Relaxed structures: Fm-3m ZrN(100) on Fm-3m LaTe(100)

2 cells of ZrN(100) on 1 of LaTe(100), with [010] along [011]; the film is strained by −0.2% and −0.2% in the plane and +0.3% along its normal. The learned potential PET-MAD placed the film on the substrate, for up to three pairs of terminations. DFT then relaxed up to 6 Å on each side of the interface, with the rest of the substrate held and the rest of the film rigid, and the same atoms of each slab alone.

The interface (4 La, 12 N, 4 Te and 12 Zr atoms), relaxed in r2SCAN+rVV10:
32
Lattice="4.5725 0 0 0 4.5725 0 0 0 38.4" pbc="T T F"
Te 0.015 4.565 7.005
La 2.302 2.28 7.417
La 0.008 4.566 10.337
Te 2.295 2.281 10.492
Te 0.094 0.003 13.623
La 2.381 2.29 13.694
La 0.225 0.013 16.937
Te 2.5 2.298 16.882
N 0.296 0.02 19.705
Zr 2.579 0.021 19.818
Zr 0.301 2.306 19.818
N 2.584 2.307 19.975
N 2.588 0.021 22.026
N 0.3 2.307 22.026
Zr 0.299 0.021 22.067
Zr 2.588 2.307 22.168
N 0.303 0.021 24.399
Zr 2.59 0.021 24.399
Zr 0.303 2.307 24.399
N 2.59 2.307 24.399
Zr 0.303 0.021 26.696
N 2.59 0.021 26.696
N 0.303 2.307 26.696
Zr 2.59 2.307 26.696
N 0.303 0.019 29.005
Zr 2.588 0.02 28.974
Zr 0.302 2.306 28.974
N 2.59 2.305 29.005
Zr 0.303 0.02 31.16
Zr 2.589 2.307 31.16
N 2.59 0.02 31.363
N 0.304 2.306 31.363

The strained slab of Fm-3m ZrN(100) alone (12 N and 12 Zr atoms), relaxed in r2SCAN+rVV10:
24
Lattice="4.5725 0 0 0 4.5725 0 0 0 25.6" pbc="T T F"
N 0.411 0.025 7.034
N 2.697 2.311 7.034
Zr 2.697 0.025 7.203
Zr 0.411 2.312 7.203
Zr 0.411 0.025 9.41
N 2.698 0.025 9.354
N 0.411 2.312 9.354
Zr 2.698 2.312 9.41
N 0.411 0.025 11.652
Zr 2.698 0.025 11.652
Zr 0.411 2.312 11.652
N 2.698 2.312 11.652
Zr 0.411 0.025 13.948
N 2.698 0.025 13.948
N 0.411 2.312 13.948
Zr 2.698 2.312 13.948
Zr 2.696 0.024 16.226
Zr 0.41 2.31 16.226
N 0.412 0.024 16.258
N 2.698 2.31 16.258
Zr 0.411 0.025 18.412
Zr 2.697 2.311 18.412
N 2.698 0.025 18.615
N 0.412 2.311 18.615
